Relaxed structures: P63/mmc Li3P(0001) on P21/c Ba2TiO4(001)

6 cells of Li3P(0001) on 2 of Ba2TiO4(001), with [1-100] along [010]; the film is strained by +4.7% and −3.7% in the plane and +0.4% along its normal. The learned potential PET-MAD placed the film on the substrate, for up to three pairs of terminations. DFT then relaxed up to 6 Å on each side of the interface, with the rest of the substrate held and the rest of the film rigid, and the same atoms of each slab alone.

The interface (32 Ba, 108 Li, 64 O, 36 P and 16 Ti atoms), relaxed in r2SCAN+rVV10:
256
Lattice="0 7.6536 0 -12.191 0 0 0 0 56" pbc="T T F"
Ba -12.12 3.525 6.859
Ba -6.025 3.525 6.859
O -7.677 1.701 7.266
O -1.581 1.701 7.266
O -10.683 1.336 7.378
O -4.588 1.336 7.378
O -9.591 3.996 7.877
O -3.496 3.996 7.877
O -6.742 5.918 7.943
O -0.647 5.918 7.943
Ti -9.234 2.198 7.999
Ti -3.138 2.198 7.999
Ba -9.338 6.546 8.069
Ba -3.242 6.546 8.069
Ba -6.311 1.068 9.535
Ba -0.216 1.068 9.535
O -12.187 3.618 9.54
O -6.091 3.618 9.54
Ti -6.415 5.392 9.626
Ti -0.319 5.392 9.626
O -9.06 1.499 9.696
O -2.964 1.499 9.696
O -11.006 6.275 10.194
O -4.91 6.275 10.194
O -7.853 5.856 10.657
O -1.757 5.856 10.657
Ba -9.692 3.822 10.922
Ba -3.596 3.822 10.922
Ba -9.459 0.004 11.995
Ba -3.363 0.004 11.995
O -11.251 2.032 12.116
O -5.156 2.032 12.116
O -8.1 2.486 12.621
O -2.005 2.486 12.621
Ti -6.568 1.687 13.208
Ti -0.472 1.687 13.208
Ba -6.735 5.032 13.282
Ba -0.639 5.032 13.282
O -10.148 5.209 13.303
O -4.052 5.209 13.303
O -6.846 7.57 13.364
O -0.75 7.57 13.364
O -9.563 0.083 14.784
O -3.468 0.083 14.784
O -6.261 2.444 14.846
O -0.166 2.444 14.846
Ba -9.674 2.622 14.867
Ba -3.579 2.622 14.867
Ti -9.841 5.966 14.941
Ti -3.746 5.966 14.941
O -8.309 5.168 15.527
O -2.213 5.168 15.527
O -11.253 5.622 16.032
O -5.158 5.622 16.032
Ba -6.951 7.65 16.154
Ba -0.855 7.65 16.154
Ba -6.724 3.823 17.234
Ba -0.628 3.823 17.234
O -8.517 1.795 17.355
O -2.421 1.795 17.355
O -11.461 1.341 17.86
O -5.365 1.341 17.86
Ti -9.928 2.139 18.447
Ti -3.833 2.139 18.447
O -7.413 6.271 18.542
O -1.317 6.271 18.542
Ba -10.095 6.448 18.521
Ba -4 6.448 18.521
O -10.206 3.91 18.603
O -4.111 3.91 18.603
O -6.828 3.744 20.024
O -0.733 3.744 20.024
Ba -6.939 1.205 20.106
Ba -0.844 1.205 20.106
O -9.622 1.383 20.085
O -3.527 1.383 20.085
Ti -7.106 5.514 20.18
Ti -1.011 5.514 20.18
O -11.67 6.312 20.767
O -5.574 6.312 20.767
O -8.518 5.859 21.271
O -2.423 5.859 21.271
Ba -10.311 3.83 21.393
Ba -4.216 3.83 21.393
Ba -10.093 0.004 22.449
Ba -4.004 0.049 22.538
O -12.011 1.9 22.605
O -5.81 2.074 22.621
O -8.748 2.403 23.053
O -2.714 2.505 23.235
O -10.844 5.296 23.545
Ba -7.077 5.02 23.579
Ti -7.231 1.639 23.681
Ti -1.196 1.67 23.786
Ba -1.373 5.069 23.775
O -7.47 7.513 23.798
O -4.363 5.494 23.914
O -1.616 7.595 24.095
Ti -10.342 5.756 25.214
O -7.034 2.283 25.365
O -0.747 2.419 25.382
Ba -10.28 2.53 25.361
O -10.314 7.569 25.381
O -8.751 4.924 25.53
Ti -4.307 5.832 25.714
Ba -4.275 2.522 25.751
O -4.503 7.609 26.054
O -5.833 4.938 26.206
O -11.627 4.978 26.214
O -2.721 4.951 26.177
Li -7.412 3.847 26.357
Li -0.965 3.886 26.581
Ba -7.558 7.51 26.636
Ba -0.684 0.036 26.831
Li -10.767 4.662 27.945
Li -4.374 0.279 27.997
Li -6.132 4.835 28.081
Li -2.592 4.932 28.062
P -10.552 1.909 28.877
P -2.442 1.839 29.037
Li -8.473 3.159 29.021
P -6.378 1.879 29.094
P -8.442 5.631 29.158
Li -10.459 7.023 29.154
Li -0.415 3.145 29.271
P -0.411 5.669 29.334
Li -4.39 3.199 29.356
P -4.405 5.777 29.401
Li -6.466 7.01 29.732
Li -2.384 7.045 29.709
Li -8.523 0.806 30.087
Li -0.285 0.696 30.208
Li -4.427 0.795 30.425
Li -10.486 4.521 30.431
Li -6.517 4.409 30.488
Li -2.372 4.53 30.537
Li -10.504 1.928 31.583
Li -2.353 1.915 31.642
Li -6.488 1.894 31.652
Li -8.496 5.84 31.679
Li -4.44 5.804 31.797
Li -0.334 5.808 31.753
P -8.485 0.796 32.855
P -4.419 0.79 32.938
P -0.352 0.801 32.872
Li -8.488 3.317 32.911
Li -4.425 3.301 32.939
Li -0.345 3.313 32.929
Li -10.511 7.144 32.933
P -10.509 4.634 32.955
P -6.457 4.631 32.972
P -2.389 4.618 32.996
Li -6.461 7.137 33.012
Li -2.381 7.134 32.99
Li -10.515 1.951 34.198
Li -6.451 1.951 34.198
Li -2.387 1.951 34.198
Li -8.483 5.778 34.198
Li -4.419 5.778 34.198
Li -0.355 5.778 34.198
Li -8.483 0.694 35.457
Li -4.419 0.694 35.457
Li -0.355 0.694 35.457
Li -10.514 4.521 35.457
Li -6.451 4.521 35.457
Li -2.387 4.521 35.457
P -10.514 1.88 36.718
P -6.451 1.88 36.718
P -2.387 1.88 36.718
Li -8.483 3.197 36.718
Li -4.419 3.197 36.718
Li -0.355 3.197 36.718
P -8.483 5.707 36.718
P -4.419 5.707 36.718
P -0.355 5.707 36.718
Li -10.514 7.024 36.718
Li -6.451 7.024 36.718
Li -2.387 7.024 36.718
Li -8.483 0.692 37.979
Li -4.419 0.692 37.979
Li -0.355 0.692 37.979
Li -10.514 4.519 37.979
Li -6.451 4.519 37.979
Li -2.387 4.519 37.979
Li -10.514 1.95 39.238
Li -6.451 1.95 39.238
Li -2.387 1.95 39.238
Li -8.482 5.777 39.238
Li -4.419 5.777 39.238
Li -0.355 5.777 39.238
P -8.482 0.763 40.498
P -4.419 0.763 40.498
P -0.355 0.763 40.498
Li -8.482 3.274 40.499
Li -4.418 3.274 40.499
Li -0.355 3.274 40.499
P -10.514 4.59 40.498
P -6.451 4.59 40.498
P -2.387 4.59 40.498
Li -10.514 7.101 40.499
Li -6.45 7.101 40.499
Li -2.386 7.101 40.499
Li -10.515 1.951 41.759
Li -6.451 1.951 41.759
Li -2.387 1.951 41.759
Li -8.483 5.778 41.759
Li -4.419 5.778 41.759
Li -0.355 5.778 41.759
Li -8.483 0.694 43.018
Li -4.419 0.694 43.018
Li -0.355 0.694 43.018
Li -10.514 4.521 43.018
Li -6.451 4.521 43.018
Li -2.387 4.521 43.018
P -10.514 1.88 44.279
P -6.451 1.88 44.279
P -2.387 1.88 44.279
Li -8.483 3.197 44.279
Li -4.419 3.197 44.279
Li -0.355 3.197 44.279
P -8.483 5.707 44.279
P -4.419 5.707 44.279
P -0.355 5.707 44.279
Li -10.514 7.024 44.279
Li -6.451 7.024 44.279
Li -2.387 7.024 44.279
Li -8.483 0.71 45.53
Li -4.42 0.71 45.53
Li -0.356 0.71 45.53
Li -10.515 4.536 45.53
Li -6.452 4.536 45.53
Li -2.388 4.536 45.53
Li -10.514 1.967 46.755
Li -6.451 1.967 46.755
Li -2.387 1.967 46.755
Li -8.483 5.794 46.755
Li -4.419 5.794 46.755
Li -0.355 5.794 46.755
Li -8.482 3.316 47.95
Li -4.419 3.316 47.95
Li -0.355 3.316 47.95
Li -10.514 7.143 47.95
Li -6.45 7.143 47.95
Li -2.387 7.143 47.95
P -8.483 0.802 48.059
P -4.419 0.802 48.059
P -0.356 0.802 48.059
P -10.515 4.629 48.059
P -6.451 4.629 48.059
P -2.387 4.629 48.059
Li -10.514 1.959 49.198
Li -6.451 1.959 49.198
Li -2.387 1.959 49.198
Li -8.483 5.786 49.198
Li -4.419 5.786 49.198
Li -0.355 5.786 49.198

The strained slab of P63/mmc Li3P(0001) alone (108 Li and 36 P atoms), relaxed in r2SCAN+rVV10:
144
Lattice="0 7.6536 0 -12.191 0 0 0 0 34.56" pbc="T T F"
Li -8.469 0.673 6.687
Li -4.412 0.688 6.682
Li -0.336 0.695 6.681
Li -10.506 4.529 6.679
Li -6.434 4.534 6.677
Li -2.372 4.501 6.684
P -10.501 1.829 7.813
P -6.438 1.828 7.814
P -2.374 1.83 7.805
P -8.47 5.657 7.806
P -4.405 5.656 7.809
P -0.342 5.655 7.811
Li -8.469 3.146 7.879
Li -4.407 3.146 7.898
Li -0.341 3.146 7.906
Li -10.502 6.973 7.913
Li -6.437 6.973 7.915
Li -2.373 6.973 7.882
Li -8.469 0.696 9.129
Li -4.4 0.683 9.126
Li -0.347 0.681 9.126
Li -10.495 4.5 9.125
Li -6.441 4.499 9.124
Li -2.375 4.522 9.126
Li -10.504 1.932 10.348
Li -6.434 1.932 10.348
Li -2.373 1.941 10.344
Li -8.469 5.765 10.344
Li -4.409 5.76 10.345
Li -0.337 5.759 10.346
P -8.469 0.785 11.616
P -4.405 0.787 11.615
P -0.342 0.787 11.615
Li -8.469 3.297 11.613
Li -4.406 3.297 11.617
Li -0.341 3.298 11.617
P -10.5 4.613 11.615
P -6.437 4.613 11.614
P -2.374 4.613 11.615
Li -10.501 7.124 11.618
Li -6.437 7.124 11.617
Li -2.373 7.124 11.61
Li -10.501 1.946 12.859
Li -6.437 1.946 12.859
Li -2.373 1.946 12.859
Li -8.469 5.773 12.859
Li -4.405 5.773 12.859
Li -0.341 5.773 12.859
Li -8.469 0.689 14.117
Li -4.405 0.689 14.117
Li -0.341 0.689 14.117
Li -10.501 4.516 14.117
Li -6.437 4.516 14.117
Li -2.373 4.516 14.117
P -10.501 1.876 15.378
P -6.437 1.876 15.378
P -2.373 1.876 15.378
Li -8.469 3.192 15.378
Li -4.405 3.192 15.378
Li -0.341 3.192 15.378
P -8.469 5.702 15.378
P -4.405 5.702 15.378
P -0.341 5.702 15.378
Li -10.501 7.019 15.378
Li -6.437 7.019 15.378
Li -2.373 7.019 15.378
Li -8.469 0.687 16.64
Li -4.405 0.687 16.64
Li -0.341 0.687 16.64
Li -10.5 4.514 16.64
Li -6.437 4.514 16.64
Li -2.373 4.514 16.64
Li -10.5 1.946 17.898
Li -6.437 1.946 17.898
Li -2.373 1.946 17.898
Li -8.469 5.772 17.898
Li -4.405 5.772 17.898
Li -0.341 5.772 17.898
P -8.469 0.759 19.159
P -4.405 0.759 19.159
P -0.341 0.759 19.159
Li -8.468 3.269 19.159
Li -4.404 3.269 19.159
Li -0.341 3.269 19.159
P -10.5 4.585 19.159
P -6.437 4.585 19.159
P -2.373 4.585 19.159
Li -10.5 7.096 19.159
Li -6.436 7.096 19.159
Li -2.373 7.096 19.159
Li -10.501 1.946 20.42
Li -6.437 1.946 20.42
Li -2.373 1.946 20.42
Li -8.469 5.773 20.42
Li -4.405 5.773 20.42
Li -0.341 5.773 20.42
Li -8.469 0.689 21.678
Li -4.405 0.689 21.678
Li -0.341 0.689 21.678
Li -10.501 4.516 21.678
Li -6.437 4.516 21.678
Li -2.373 4.516 21.678
P -10.501 1.876 22.939
P -6.437 1.876 22.939
P -2.373 1.876 22.939
Li -8.469 3.192 22.94
Li -4.405 3.192 22.94
Li -0.341 3.192 22.94
P -8.469 5.702 22.939
P -4.405 5.702 22.939
P -0.341 5.702 22.939
Li -10.501 7.019 22.94
Li -6.437 7.019 22.94
Li -2.373 7.019 22.94
Li -8.47 0.705 24.191
Li -4.406 0.705 24.191
Li -0.342 0.705 24.191
Li -10.501 4.532 24.191
Li -6.438 4.532 24.191
Li -2.374 4.532 24.191
Li -10.501 1.963 25.416
Li -6.437 1.963 25.416
Li -2.373 1.963 25.416
Li -8.469 5.789 25.416
Li -4.405 5.789 25.416
Li -0.341 5.789 25.416
Li -8.468 3.311 26.61
Li -4.405 3.311 26.61
Li -0.341 3.311 26.61
Li -10.5 7.138 26.61
Li -6.436 7.138 26.61
Li -2.373 7.138 26.61
P -8.469 0.797 26.719
P -4.405 0.797 26.719
P -0.342 0.797 26.719
P -10.501 4.624 26.719
P -6.437 4.624 26.719
P -2.373 4.624 26.719
Li -10.5 1.955 27.859
Li -6.437 1.955 27.859
Li -2.373 1.955 27.859
Li -8.469 5.781 27.859
Li -4.405 5.781 27.859
Li -0.341 5.781 27.859
